Relaxed surfaces of Zn2RhFe3O8 (P4332)

Miller indices refer to the conventional cell with roughly a = 8.5 Å. A slab's termination, or an adsorbate's site, needn't be the most stable one. Unless it was free, the lattice is the bulk crystal's, which may come from another functional.

A (100) slab with OH added as an adsorbate (Fe12HO33Rh4Zn8, net moment 57 μB), relaxed in r2SCAN+U with the first 15 atoms held:
58
Lattice="8.4576 0 0 0 8.4576 0 0 0 22.7815" pbc="T T F"
Zn 2.035 6.375 6.676
O 1.124 1.179 6.832
O 0.832 5.102 6.894
O 5.346 5.446 6.92
O 7.308 7.21 6.902
Rh 3.131 1.126 7.011
O 2.952 3.111 6.955
O 3.352 7.528 6.966
O 5.154 0.887 7.054
Fe 1.012 3.056 7.098
O 7.495 3.31 7.148
Fe 7.245 5.247 7.116
Fe 5.417 7.389 7.081
Zn 8.411 0.028 7.839
Zn 4.207 4.231 7.897
O 3.229 0.957 8.967
Fe 5.325 1.099 8.964
O 1.172 7.303 9.045
O 7.326 1.14 9.134
O 5.322 3.114 9.131
Rh 7.378 3.184 9.133
O 0.95 3.286 9.07
O 7.485 5.226 9.093
O 5.196 7.491 9.052
Fe 1.04 5.289 9.204
O 3.059 5.395 9.157
Fe 3.207 7.4 9.187
Zn 2.103 2.104 10.099
Zn 6.326 6.37 10.192
O 5.339 1.113 11.08
Fe 5.26 3.133 11.108
O 0.935 0.987 11.203
Fe 7.335 1.05 11.162
O 7.283 3.071 11.212
O 3.211 3.275 11.192
O 1.162 5.362 11.168
O 3.112 7.314 11.179
Rh 1.032 7.414 11.158
O 7.481 7.56 11.16
O 5.189 5.241 11.317
Fe 3.17 5.316 11.322
Zn 0.072 4.207 12.323
Zn 4.302 8.402 12.423
O 5.127 3.111 13.083
Fe 1.126 1.029 13.161
Fe 3.07 3.053 13.156
O 7.35 5.459 13.193
O 0.768 7.542 13.164
O 3.042 1.124 13.337
O 3.44 4.995 13.276
Rh 5.42 5.121 13.308
Fe 7.357 7.386 13.263
O 7.492 0.988 13.362
O 1.136 2.977 13.378
O 5.533 7.212 13.417
Zn 6.649 2.504 14.101
O 6.122 4.118 15.117
H 6.861 4.631 15.462

A (100) slab with OH added as an adsorbate (Fe12HO33Rh4Zn8, net moment 59 μB), relaxed in r2SCAN+U with the first 15 atoms held:
58
Lattice="8.4576 0 0 0 8.4576 0 0 0 22.7815" pbc="T T F"
Zn 2.035 6.375 6.676
O 1.124 1.179 6.832
O 0.832 5.102 6.894
O 5.346 5.446 6.92
O 7.308 7.21 6.902
Rh 3.131 1.126 7.011
O 2.952 3.111 6.955
O 3.352 7.528 6.966
O 5.154 0.887 7.054
Fe 1.012 3.056 7.098
O 7.495 3.31 7.148
Fe 7.245 5.247 7.116
Fe 5.417 7.389 7.081
Zn 8.411 0.028 7.839
Zn 4.207 4.231 7.897
O 3.23 0.959 8.967
Fe 5.324 1.098 8.967
O 1.165 7.303 9.039
O 7.327 1.133 9.138
O 5.319 3.114 9.134
Rh 7.375 3.185 9.135
O 0.947 3.289 9.07
O 7.48 5.229 9.096
O 5.201 7.489 9.055
Fe 1.041 5.291 9.203
O 3.058 5.399 9.151
Fe 3.203 7.402 9.177
Zn 2.104 2.108 10.098
Zn 6.316 6.363 10.191
O 5.345 1.111 11.087
Fe 5.235 3.122 11.112
O 0.933 0.999 11.206
Fe 7.346 1.105 11.16
O 7.274 3.09 11.213
O 3.204 3.282 11.188
O 1.158 5.372 11.166
O 3.11 7.327 11.164
Rh 1.047 7.426 11.162
O 7.472 7.556 11.217
O 5.199 5.234 11.341
Fe 3.161 5.323 11.326
Zn 0.075 4.213 12.341
Zn 4.276 8.396 12.454
O 5.099 3.13 13.081
Fe 1.131 1.038 13.175
Fe 3.057 3.075 13.166
O 7.365 5.43 13.243
Fe 7.375 7.345 13.175
O 0.867 7.575 13.176
O 3.054 1.155 13.342
O 3.389 5.019 13.263
Rh 5.384 5.14 13.327
O 7.493 1.031 13.36
O 1.143 2.994 13.393
O 5.476 7.18 13.441
Zn 6.645 2.544 14.072
O 6.084 4.156 15.102
H 6.842 4.675 15.4

A (100) slab with OH added as an adsorbate (Fe12HO33Rh4Zn8, net moment 60.7 μB), relaxed in r2SCAN+U with the first 15 atoms held:
58
Lattice="8.4576 0 0 0 8.4576 0 0 0 22.7815" pbc="T T F"
Zn 2.035 6.375 6.676
O 1.124 1.179 6.832
O 0.832 5.102 6.894
O 5.346 5.446 6.92
O 7.308 7.21 6.902
Rh 3.131 1.126 7.011
O 2.952 3.111 6.955
O 3.352 7.528 6.966
O 5.154 0.887 7.054
Fe 1.012 3.056 7.098
O 7.495 3.31 7.148
Fe 7.245 5.247 7.116
Fe 5.417 7.389 7.081
Zn 8.411 0.028 7.839
Zn 4.207 4.231 7.897
O 3.23 0.958 8.966
Fe 5.323 1.097 8.969
O 1.165 7.302 9.036
O 7.326 1.132 9.139
O 5.319 3.112 9.134
Rh 7.375 3.184 9.135
O 0.947 3.288 9.07
O 7.481 5.228 9.096
O 5.202 7.489 9.055
Fe 1.042 5.291 9.201
O 3.06 5.398 9.151
Fe 3.204 7.4 9.179
Zn 2.102 2.105 10.098
Zn 6.314 6.36 10.191
O 5.343 1.112 11.091
Fe 5.229 3.126 11.112
O 0.933 0.998 11.207
Fe 7.345 1.104 11.161
O 7.273 3.089 11.213
O 3.2 3.274 11.19
O 1.158 5.373 11.163
O 3.109 7.336 11.161
Rh 1.046 7.427 11.16
O 7.469 7.555 11.216
O 5.196 5.229 11.342
Fe 3.157 5.325 11.334
Zn 0.078 4.211 12.336
Zn 4.266 8.402 12.453
O 5.105 3.145 13.085
Fe 1.134 1.04 13.177
Fe 3.052 3.078 13.164
O 7.378 5.433 13.245
Fe 7.394 7.347 13.173
O 0.88 7.572 13.176
O 3.381 5.023 13.27
Rh 5.389 5.151 13.336
O 7.491 1.021 13.363
O 3.057 1.157 13.355
O 1.133 2.991 13.394
O 5.472 7.17 13.424
Zn 6.644 2.541 14.064
O 6.095 4.184 15.086
H 6.876 4.703 15.32

A (100) slab with O added as an adsorbate (Fe12O33Rh4Zn8, net moment 62 μB), relaxed in r2SCAN+U with the first 15 atoms held:
57
Lattice="8.4576 0 0 0 8.4576 0 0 0 22.7815" pbc="T T F"
Zn 2.035 6.375 6.676
O 1.124 1.179 6.832
O 0.832 5.102 6.894
O 5.346 5.446 6.92
O 7.308 7.21 6.902
Rh 3.131 1.126 7.011
O 2.952 3.111 6.955
O 3.352 7.528 6.966
O 5.154 0.887 7.054
Fe 1.012 3.056 7.098
O 7.495 3.31 7.148
Fe 7.245 5.247 7.116
Fe 5.417 7.389 7.081
Zn 8.411 0.028 7.839
Zn 4.207 4.231 7.897
O 3.234 0.971 8.972
Fe 5.299 1.111 8.963
O 1.163 7.295 8.997
O 7.315 1.127 9.109
O 5.318 3.119 9.145
Rh 7.375 3.181 9.146
O 0.947 3.283 9.073
O 7.473 5.217 9.096
O 3.05 5.396 9.141
Fe 3.196 7.405 9.14
O 5.2 7.507 9.06
Fe 1.029 5.287 9.206
Zn 2.127 2.136 10.111
Zn 6.282 6.337 10.193
Fe 7.399 1.059 11.068
Fe 5.26 3.209 11.117
O 3.121 7.349 11.117
Rh 1.067 7.405 11.12
O 0.964 0.983 11.182
O 5.392 1.179 11.155
O 3.244 3.274 11.218
O 1.14 5.351 11.168
O 7.494 7.514 11.189
O 7.285 3.064 11.267
O 5.205 5.197 11.34
Fe 3.176 5.337 11.286
Zn 0.026 4.245 12.414
Zn 4.228 8.45 12.369
O 0.946 7.533 13.123
Fe 1.191 1.014 13.159
Fe 3.017 3.152 13.188
O 3.291 5.121 13.217
Fe 7.442 7.293 13.157
O 3.091 1.214 13.345
O 5.085 3.295 13.317
O 5.486 7.305 13.295
O 7.598 0.862 13.381
O 1.13 2.976 13.359
O 7.294 5.412 13.383
Rh 5.283 5.334 13.482
Zn 6.375 2.113 13.632
O 5.207 5.298 15.215

A (100) slab with O2H added as an adsorbate (Fe12HO34Rh4Zn8, net moment 61 μB), relaxed in r2SCAN+U with the first 15 atoms held:
59
Lattice="8.4576 0 0 0 8.4576 0 0 0 22.7815" pbc="T T F"
Zn 2.035 6.375 6.676
O 1.124 1.179 6.832
O 0.832 5.102 6.894
O 5.346 5.446 6.92
O 7.308 7.21 6.902
Rh 3.131 1.126 7.011
O 2.952 3.111 6.955
O 3.352 7.528 6.966
O 5.154 0.887 7.054
Fe 1.012 3.056 7.098
O 7.495 3.31 7.148
Fe 7.245 5.247 7.116
Fe 5.417 7.389 7.081
Zn 8.411 0.028 7.839
Zn 4.207 4.231 7.897
O 3.233 0.971 8.972
Fe 5.3 1.113 8.963
O 1.161 7.297 9.004
O 7.317 1.127 9.11
O 5.318 3.12 9.149
Rh 7.374 3.18 9.148
O 0.948 3.282 9.073
O 7.474 5.217 9.094
O 3.049 5.398 9.139
Fe 3.195 7.406 9.143
O 5.199 7.507 9.059
Fe 1.03 5.287 9.201
Zn 2.127 2.136 10.113
Zn 6.291 6.342 10.181
Fe 7.401 1.063 11.072
O 5.391 1.173 11.143
Fe 5.255 3.2 11.125
Rh 1.062 7.407 11.128
O 3.12 7.353 11.122
O 0.964 0.985 11.186
O 3.244 3.271 11.221
O 1.134 5.354 11.162
O 7.48 7.517 11.202
O 7.282 3.065 11.272
O 5.205 5.197 11.321
Fe 3.162 5.336 11.288
Zn 4.236 0.006 12.363
Zn 0.032 4.253 12.42
O 0.941 7.534 13.131
Fe 1.192 1.019 13.163
Fe 3.022 3.154 13.198
O 3.283 5.119 13.207
Fe 7.438 7.3 13.168
O 5.081 3.291 13.329
O 7.605 0.875 13.383
O 3.091 1.21 13.357
O 1.131 2.98 13.364
Rh 5.281 5.331 13.387
O 7.293 5.425 13.363
O 5.462 7.365 13.417
Zn 6.408 2.151 13.633
H 5.055 7.191 14.989
O 5.186 5.357 15.279
O 4.975 6.608 15.817

A (100) slab with O2H added as an adsorbate (Fe12HO34Rh4Zn8, net moment 59 μB), relaxed in r2SCAN+U with the first 15 atoms held:
59
Lattice="8.4576 0 0 0 8.4576 0 0 0 22.7815" pbc="T T F"
Zn 2.035 6.375 6.676
O 1.124 1.179 6.832
O 0.832 5.102 6.894
O 5.346 5.446 6.92
O 7.308 7.21 6.902
Rh 3.131 1.126 7.011
O 2.952 3.111 6.955
O 3.352 7.528 6.966
O 5.154 0.887 7.054
Fe 1.012 3.056 7.098
O 7.495 3.31 7.148
Fe 7.245 5.247 7.116
Fe 5.417 7.389 7.081
Zn 8.411 0.028 7.839
Zn 4.207 4.231 7.897
O 3.231 0.963 8.971
Fe 5.317 1.103 8.962
O 1.165 7.303 9.038
O 7.324 1.131 9.134
O 5.316 3.116 9.139
Rh 7.374 3.185 9.138
O 0.947 3.29 9.074
O 7.481 5.228 9.098
O 5.199 7.494 9.056
Fe 1.04 5.291 9.196
O 3.06 5.4 9.153
Fe 3.2 7.408 9.169
Zn 2.106 2.111 10.1
Zn 6.312 6.364 10.184
O 5.35 1.12 11.099
Fe 7.353 1.101 11.138
Fe 5.235 3.128 11.114
O 0.936 0.998 11.207
O 7.272 3.087 11.227
O 3.206 3.285 11.195
O 1.162 5.372 11.163
O 3.112 7.331 11.159
Rh 1.049 7.424 11.161
O 7.472 7.549 11.22
O 5.207 5.226 11.334
Fe 3.171 5.328 11.308
Zn 0.073 4.215 12.321
Zn 4.266 8.406 12.447
O 5.089 3.153 13.112
Fe 1.136 1.033 13.179
Fe 3.037 3.091 13.171
Fe 7.369 7.37 13.177
O 0.87 7.567 13.176
O 3.055 1.17 13.341
O 3.391 5.041 13.26
Rh 5.37 5.162 13.345
O 7.375 5.425 13.277
O 7.505 1.006 13.371
O 1.129 2.997 13.39
O 5.473 7.198 13.424
Zn 6.607 2.493 14.036
H 7.607 5.166 15.009
O 6.003 4.235 15.067
O 7.034 4.911 15.779

A (100) slab with O2H added as an adsorbate (Fe12HO34Rh4Zn8, net moment 59 μB), relaxed in r2SCAN+U with the first 15 atoms held:
59
Lattice="8.4576 0 0 0 8.4576 0 0 0 22.7815" pbc="T T F"
Zn 2.035 6.375 6.676
O 1.124 1.179 6.832
O 0.832 5.102 6.894
O 5.346 5.446 6.92
O 7.308 7.21 6.902
Rh 3.131 1.126 7.011
O 2.952 3.111 6.955
O 3.352 7.528 6.966
O 5.154 0.887 7.054
Fe 1.012 3.056 7.098
O 7.495 3.31 7.148
Fe 7.245 5.247 7.116
Fe 5.417 7.389 7.081
Zn 8.411 0.028 7.839
Zn 4.207 4.231 7.897
O 3.234 0.97 8.972
Fe 5.299 1.111 8.962
O 1.163 7.294 8.998
O 7.316 1.128 9.107
O 5.317 3.121 9.148
Rh 7.374 3.181 9.148
O 0.947 3.283 9.072
O 7.471 5.218 9.097
O 3.05 5.395 9.142
Fe 3.197 7.402 9.143
O 5.202 7.506 9.06
Fe 1.029 5.287 9.203
Zn 2.129 2.137 10.11
Zn 6.294 6.348 10.196
Fe 7.403 1.055 11.066
O 5.393 1.178 11.145
Fe 5.256 3.196 11.12
O 3.123 7.346 11.118
Rh 1.068 7.406 11.123
O 0.967 0.985 11.181
O 3.245 3.275 11.218
O 1.135 5.35 11.164
O 7.498 7.518 11.199
O 7.283 3.061 11.269
O 5.208 5.197 11.339
Fe 3.159 5.336 11.299
Zn 0.033 4.24 12.415
Zn 4.227 8.455 12.369
O 0.948 7.535 13.124
Fe 1.194 1.015 13.157
Fe 3.025 3.156 13.195
O 3.294 5.114 13.221
Fe 7.434 7.296 13.181
O 5.085 3.29 13.322
O 5.49 7.32 13.272
O 7.609 0.866 13.401
O 3.094 1.213 13.354
O 1.136 2.977 13.368
Rh 5.306 5.339 13.383
O 7.307 5.413 13.375
Zn 6.382 2.115 13.619
O 5.231 5.349 15.259
O 6.156 6.26 15.844
H 5.816 6.276 16.752

A (100) slab with O2H added as an adsorbate (Fe12HO34Rh4Zn8, net moment 61 μB), relaxed in r2SCAN+U with the first 15 atoms held:
59
Lattice="8.4576 0 0 0 8.4576 0 0 0 22.7815" pbc="T T F"
Zn 2.035 6.375 6.676
O 1.124 1.179 6.832
O 0.832 5.102 6.894
O 5.346 5.446 6.92
O 7.308 7.21 6.902
Rh 3.131 1.126 7.011
O 2.952 3.111 6.955
O 3.352 7.528 6.966
O 5.154 0.887 7.054
Fe 1.012 3.056 7.098
O 7.495 3.31 7.148
Fe 7.245 5.247 7.116
Fe 5.417 7.389 7.081
Zn 8.411 0.028 7.839
Zn 4.207 4.231 7.897
O 3.234 0.969 8.972
Fe 5.298 1.111 8.962
O 1.162 7.295 9
O 7.315 1.127 9.107
O 5.317 3.12 9.148
Rh 7.374 3.181 9.148
O 0.947 3.282 9.073
O 7.472 5.217 9.097
O 3.05 5.395 9.142
Fe 3.197 7.401 9.144
O 5.202 7.506 9.061
Fe 1.03 5.288 9.203
Zn 2.128 2.136 10.109
Zn 6.294 6.348 10.196
Fe 7.402 1.053 11.063
O 5.393 1.176 11.147
Fe 5.256 3.195 11.121
O 3.122 7.347 11.119
Rh 1.068 7.406 11.125
O 0.966 0.984 11.183
O 3.244 3.272 11.219
O 1.136 5.351 11.165
O 7.497 7.518 11.202
O 7.285 3.058 11.27
O 5.208 5.198 11.339
Fe 3.16 5.336 11.301
Zn 0.035 4.239 12.414
Zn 4.227 8.454 12.368
O 0.952 7.534 13.127
Fe 1.194 1.016 13.16
Fe 3.026 3.154 13.192
O 3.292 5.114 13.222
Fe 7.441 7.294 13.181
O 5.089 3.292 13.319
O 5.49 7.317 13.274
O 7.612 0.864 13.411
O 3.095 1.211 13.355
O 1.136 2.977 13.369
Rh 5.304 5.34 13.388
O 7.308 5.407 13.374
Zn 6.389 2.12 13.616
O 5.229 5.34 15.266
O 6.149 6.251 15.85
H 5.867 6.203 16.774

A (100) slab with O2H added as an adsorbate (Fe12HO34Rh4Zn8, net moment 57 μB), relaxed in r2SCAN+U with the first 15 atoms held:
59
Lattice="8.4576 0 0 0 8.4576 0 0 0 22.7815" pbc="T T F"
Zn 2.035 6.375 6.676
O 1.124 1.179 6.832
O 0.832 5.102 6.894
O 5.346 5.446 6.92
O 7.308 7.21 6.902
Rh 3.131 1.126 7.011
O 2.952 3.111 6.955
O 3.352 7.528 6.966
O 5.154 0.887 7.054
Fe 1.012 3.056 7.098
O 7.495 3.31 7.148
Fe 7.245 5.247 7.116
Fe 5.417 7.389 7.081
Zn 8.411 0.028 7.839
Zn 4.207 4.231 7.897
O 3.228 0.963 8.97
Fe 5.31 1.118 8.961
O 1.16 7.307 9.045
O 7.32 1.122 9.142
O 5.316 3.118 9.144
Rh 7.375 3.182 9.145
O 0.948 3.282 9.075
O 7.486 5.224 9.092
O 3.044 5.404 9.124
O 5.198 7.507 9.057
Fe 1.045 5.283 9.186
Fe 3.2 7.405 9.162
Zn 2.109 2.111 10.107
Zn 6.295 6.347 10.161
O 5.348 1.143 11.099
Fe 7.34 1.088 11.143
Fe 5.24 3.18 11.132
O 0.925 0.99 11.2
O 7.276 3.089 11.249
O 3.203 3.265 11.221
O 5.16 5.221 11.24
O 1.148 5.372 11.151
Rh 1.023 7.417 11.157
O 3.085 7.353 11.151
Fe 3.173 5.33 11.319
O 7.452 7.51 11.266
Zn 0.073 4.248 12.335
Zn 4.259 0.01 12.379
Fe 1.135 1.025 13.158
Fe 3.042 3.121 13.195
O 5.126 3.212 13.168
O 3.347 5.053 13.246
Fe 7.357 7.324 13.165
O 0.769 7.529 13.158
O 7.484 0.891 13.288
O 3.036 1.165 13.346
Rh 5.378 5.244 13.309
O 7.416 5.502 13.337
O 5.553 7.271 13.348
O 1.088 2.974 13.398
Zn 6.611 2.386 13.966
H 7.46 4.501 15.092
O 5.587 4.872 15.229
O 6.721 3.909 15.338

A (100) slab with O2H added as an adsorbate (Fe12HO34Rh4Zn8, net moment 61 μB), relaxed in r2SCAN+U with the first 15 atoms held:
59
Lattice="8.4576 0 0 0 8.4576 0 0 0 22.7815" pbc="T T F"
Zn 2.035 6.375 6.676
O 1.124 1.179 6.832
O 0.832 5.102 6.894
O 5.346 5.446 6.92
O 7.308 7.21 6.902
Rh 3.131 1.126 7.011
O 2.952 3.111 6.955
O 3.352 7.528 6.966
O 5.154 0.887 7.054
Fe 1.012 3.056 7.098
O 7.495 3.31 7.148
Fe 7.245 5.247 7.116
Fe 5.417 7.389 7.081
Zn 8.411 0.028 7.839
Zn 4.207 4.231 7.897
O 3.233 0.967 8.97
Fe 5.315 1.112 8.962
O 1.16 7.303 9.029
O 7.325 1.125 9.138
O 5.32 3.119 9.145
Rh 7.378 3.182 9.144
O 0.95 3.287 9.074
O 7.479 5.222 9.096
O 3.049 5.401 9.141
O 5.199 7.502 9.055
Fe 1.038 5.289 9.191
Fe 3.199 7.408 9.156
Zn 2.117 2.12 10.103
Zn 6.299 6.354 10.172
O 5.364 1.14 11.108
Fe 7.362 1.085 11.135
Fe 5.252 3.158 11.127
Rh 1.056 7.421 11.148
O 3.112 7.351 11.139
O 0.946 0.995 11.2
O 7.288 3.085 11.243
O 3.22 3.273 11.212
O 1.145 5.37 11.159
O 7.476 7.514 11.232
O 5.179 5.221 11.307
Fe 3.164 5.334 11.307
Zn 0.07 4.235 12.345
Zn 4.255 8.448 12.397
Fe 1.173 1.036 13.166
Fe 3.046 3.126 13.184
O 5.146 3.23 13.152
O 3.328 5.067 13.246
Fe 7.441 7.339 13.188
O 0.925 7.559 13.164
O 5.483 7.215 13.327
O 7.529 0.937 13.358
O 3.083 1.196 13.355
O 1.123 2.988 13.394
Rh 5.339 5.252 13.351
O 7.398 5.404 13.449
Zn 6.619 2.408 13.99
H 7.295 4.623 14.719
O 5.47 4.766 15.199
O 6.712 4.001 15.326

A (100) slab with OH added as an adsorbate (Fe12HO33Rh4Zn8, net moment 57 μB), relaxed in r2SCAN+U with the first 15 atoms held:
58
Lattice="8.4576 0 0 0 8.4576 0 0 0 22.7815" pbc="T T F"
Zn 2.035 6.375 6.676
O 1.124 1.179 6.832
O 0.832 5.102 6.894
O 5.346 5.446 6.92
O 7.308 7.21 6.902
Rh 3.131 1.126 7.011
O 2.952 3.111 6.955
O 3.352 7.528 6.966
O 5.154 0.887 7.054
Fe 1.012 3.056 7.098
O 7.495 3.31 7.148
Fe 7.245 5.247 7.116
Fe 5.417 7.389 7.081
Zn 8.411 0.028 7.839
Zn 4.207 4.231 7.897
O 3.24 0.967 8.969
Fe 5.311 1.114 8.958
O 1.158 7.298 9.016
O 7.323 1.124 9.116
O 5.318 3.126 9.143
Rh 7.374 3.185 9.149
O 0.947 3.285 9.073
O 7.47 5.225 9.098
O 3.044 5.398 9.134
Fe 3.198 7.402 9.147
O 5.208 7.504 9.064
Fe 1.029 5.289 9.193
Zn 2.132 2.135 10.099
Zn 6.335 6.387 10.207
Fe 7.411 1.05 11.084
O 5.379 1.176 11.116
Fe 5.25 3.181 11.115
O 3.105 7.349 11.124
Rh 1.039 7.404 11.149
O 0.981 0.981 11.174
O 3.239 3.276 11.216
O 1.121 5.354 11.156
O 7.272 3.073 11.266
O 5.187 5.199 11.273
Fe 3.129 5.337 11.304
O 7.474 7.505 11.322
Zn 4.238 0.017 12.322
Zn 0.025 4.274 12.411
Fe 1.192 1.022 13.146
O 0.854 7.535 13.13
O 7.58 0.88 13.195
Fe 3.016 3.166 13.19
O 3.285 5.11 13.219
Rh 5.315 5.365 13.226
O 3.084 1.204 13.336
O 5.079 3.298 13.312
O 7.293 5.525 13.272
O 5.509 7.331 13.265
Fe 7.415 7.373 13.321
O 1.115 2.978 13.356
Zn 6.343 2.086 13.595
O 7.445 7.48 15.112
H 6.524 7.406 15.392

A (100) slab with OH added as an adsorbate (Fe12HO33Rh4Zn8, net moment 60.9 μB), relaxed in r2SCAN+U with the first 15 atoms held:
58
Lattice="8.4576 0 0 0 8.4576 0 0 0 22.7815" pbc="T T F"
Zn 2.035 6.375 6.676
O 1.124 1.179 6.832
O 0.832 5.102 6.894
O 5.346 5.446 6.92
O 7.308 7.21 6.902
Rh 3.131 1.126 7.011
O 2.952 3.111 6.955
O 3.352 7.528 6.966
O 5.154 0.887 7.054
Fe 1.012 3.056 7.098
O 7.495 3.31 7.148
Fe 7.245 5.247 7.116
Fe 5.417 7.389 7.081
Zn 8.411 0.028 7.839
Zn 4.207 4.231 7.897
O 3.247 0.974 8.968
Fe 5.333 1.105 8.961
O 1.159 7.292 8.995
O 7.333 1.122 9.139
O 5.324 3.125 9.14
Rh 7.379 3.178 9.15
O 0.952 3.285 9.073
O 7.469 5.219 9.095
O 3.049 5.395 9.142
Fe 3.195 7.414 9.141
O 5.209 7.501 9.059
Fe 1.019 5.294 9.191
Zn 2.136 2.138 10.106
Zn 6.36 6.408 10.202
Fe 7.412 0.972 11.137
O 5.384 1.168 11.114
Fe 5.277 3.157 11.102
O 3.132 7.345 11.11
Rh 1.064 7.405 11.142
O 0.998 0.981 11.184
O 3.263 3.281 11.213
O 1.128 5.349 11.161
O 7.283 3.052 11.261
O 5.208 5.207 11.293
Fe 3.132 5.338 11.263
O 7.512 7.489 11.285
Zn 4.239 0.026 12.321
Zn 0.03 4.247 12.393
O 0.998 7.538 13.121
Fe 1.224 1.026 13.155
Fe 3.057 3.169 13.184
O 3.347 5.143 13.203
Rh 5.336 5.404 13.234
O 5.463 7.292 13.246
O 7.622 0.93 13.263
O 3.135 1.238 13.338
O 5.14 3.357 13.316
O 1.169 3.003 13.356
O 7.291 5.358 13.422
Zn 6.491 2.236 13.638
Fe 7.548 7.327 13.629
O 7.605 7.598 15.46
H 7.952 6.883 16

A (100) slab with OH added as an adsorbate (Fe12HO33Rh4Zn8, net moment 59 μB), relaxed in r2SCAN+U with the first 15 atoms held:
58
Lattice="8.4576 0 0 0 8.4576 0 0 0 22.7815" pbc="T T F"
Zn 2.035 6.375 6.676
O 1.124 1.179 6.832
O 0.832 5.102 6.894
O 5.346 5.446 6.92
O 7.308 7.21 6.902
Rh 3.131 1.126 7.011
O 2.952 3.111 6.955
O 3.352 7.528 6.966
O 5.154 0.887 7.054
Fe 1.012 3.056 7.098
O 7.495 3.31 7.148
Fe 7.245 5.247 7.116
Fe 5.417 7.389 7.081
Zn 8.411 0.028 7.839
Zn 4.207 4.231 7.897
O 3.246 0.974 8.969
Fe 5.329 1.109 8.96
O 1.158 7.292 8.994
O 7.332 1.12 9.141
O 5.323 3.125 9.142
O 0.95 3.287 9.074
O 7.467 5.221 9.098
O 3.048 5.396 9.142
Fe 3.196 7.416 9.132
O 5.21 7.502 9.062
Rh 7.377 3.179 9.151
Fe 1.017 5.293 9.191
Zn 2.132 2.137 10.102
Zn 6.357 6.41 10.208
Fe 7.408 0.989 11.133
O 5.385 1.169 11.115
Fe 5.276 3.161 11.108
O 3.122 7.347 11.101
Rh 1.061 7.409 11.139
O 0.99 0.985 11.182
O 3.259 3.282 11.207
O 1.127 5.352 11.163
O 7.284 3.054 11.264
O 5.211 5.202 11.289
Fe 3.133 5.338 11.25
O 7.511 7.487 11.313
Zn 4.231 0.019 12.319
Zn 0.023 4.25 12.395
O 0.988 7.54 13.11
Fe 1.211 1.029 13.155
Fe 3.055 3.161 13.174
O 3.354 5.141 13.185
Rh 5.317 5.411 13.233
O 5.453 7.311 13.249
O 7.622 0.938 13.269
O 3.119 1.233 13.327
O 5.11 3.334 13.315
O 1.172 3.014 13.356
O 7.259 5.354 13.419
Zn 6.449 2.207 13.639
Fe 7.508 7.325 13.554
O 7.552 7.522 15.389
H 7.798 6.73 15.875

A (100) slab with OH added as an adsorbate (Fe12HO33Rh4Zn8, net moment 59 μB), relaxed in r2SCAN+U with the first 15 atoms held:
58
Lattice="8.4576 0 0 0 8.4576 0 0 0 22.7815" pbc="T T F"
Zn 2.035 6.375 6.676
O 1.124 1.179 6.832
O 0.832 5.102 6.894
O 5.346 5.446 6.92
O 7.308 7.21 6.902
Rh 3.131 1.126 7.011
O 2.952 3.111 6.955
O 3.352 7.528 6.966
O 5.154 0.887 7.054
Fe 1.012 3.056 7.098
O 7.495 3.31 7.148
Fe 7.245 5.247 7.116
Fe 5.417 7.389 7.081
Zn 8.411 0.028 7.839
Zn 4.207 4.231 7.897
O 3.247 0.975 8.969
Fe 5.33 1.109 8.959
O 1.159 7.292 8.994
O 7.332 1.121 9.14
O 5.323 3.125 9.142
O 0.951 3.287 9.074
O 7.467 5.222 9.098
O 3.049 5.396 9.143
Fe 3.196 7.417 9.132
O 5.21 7.502 9.062
Rh 7.378 3.18 9.151
Fe 1.017 5.294 9.19
Zn 2.133 2.137 10.102
Zn 6.357 6.409 10.208
Fe 7.408 0.988 11.133
O 5.385 1.17 11.117
Fe 5.277 3.162 11.107
O 3.123 7.348 11.102
Rh 1.061 7.409 11.141
O 0.991 0.985 11.184
O 3.259 3.281 11.208
Fe 3.134 5.339 11.25
O 1.128 5.352 11.163
O 7.285 3.055 11.263
O 5.211 5.202 11.29
O 7.511 7.487 11.311
Zn 4.231 0.02 12.319
Zn 0.024 4.249 12.395
O 0.988 7.539 13.112
Fe 1.211 1.03 13.156
Fe 3.056 3.161 13.174
O 3.356 5.143 13.186
Rh 5.319 5.412 13.236
O 7.622 0.939 13.266
O 3.118 1.232 13.329
O 5.109 3.334 13.317
O 5.456 7.313 13.25
O 1.173 3.014 13.359
O 7.263 5.355 13.421
Zn 6.447 2.204 13.639
Fe 7.509 7.325 13.561
O 7.549 7.536 15.396
H 7.869 6.776 15.89

A (100) slab with O added as an adsorbate (Fe12O33Rh4Zn8, net moment 58 μB), relaxed in r2SCAN+U with the first 15 atoms held:
57
Lattice="8.4576 0 0 0 8.4576 0 0 0 22.7815" pbc="T T F"
Zn 2.035 6.375 6.676
O 1.124 1.179 6.832
O 0.832 5.102 6.894
O 5.346 5.446 6.92
O 7.308 7.21 6.902
Rh 3.131 1.126 7.011
O 2.952 3.111 6.955
O 3.352 7.528 6.966
O 5.154 0.887 7.054
Fe 1.012 3.056 7.098
O 7.495 3.31 7.148
Fe 7.245 5.247 7.116
Fe 5.417 7.389 7.081
Zn 8.411 0.028 7.839
Zn 4.207 4.231 7.897
O 3.243 0.964 8.963
Fe 5.325 1.125 8.965
O 1.152 7.294 9.037
O 7.331 1.139 9.112
Rh 7.378 3.202 9.14
O 0.957 3.296 9.07
O 7.463 5.241 9.098
Fe 3.197 7.401 9.141
O 5.2 7.495 9.062
O 5.327 3.134 9.168
Fe 1.008 5.294 9.226
O 3.04 5.386 9.152
Zn 2.153 2.15 10.089
Zn 6.337 6.407 10.223
O 1.004 0.987 11.146
O 5.373 1.149 11.075
Fe 7.418 1.086 11.098
O 3.081 7.313 11.108
Fe 5.312 3.126 11.192
O 7.306 3.116 11.211
O 3.274 3.261 11.223
O 1.114 5.356 11.199
Rh 1.028 7.415 11.173
O 5.215 5.167 11.294
Fe 3.133 5.3 11.268
O 7.485 7.536 11.293
Zn 4.196 0 12.273
Zn 8.45 4.264 12.486
O 7.597 1.1 13.03
Fe 1.176 1.077 13.117
O 5.397 7.241 13.149
Fe 3.1 3.125 13.191
O 3.382 5.08 13.196
Rh 5.349 5.314 13.239
O 0.876 7.591 13.167
O 3.1 1.193 13.319
O 5.176 3.167 13.345
O 1.206 3.03 13.367
Fe 7.352 7.497 13.435
O 7.286 5.495 13.452
Zn 6.113 1.751 14.117
O 6.827 0.243 14.955
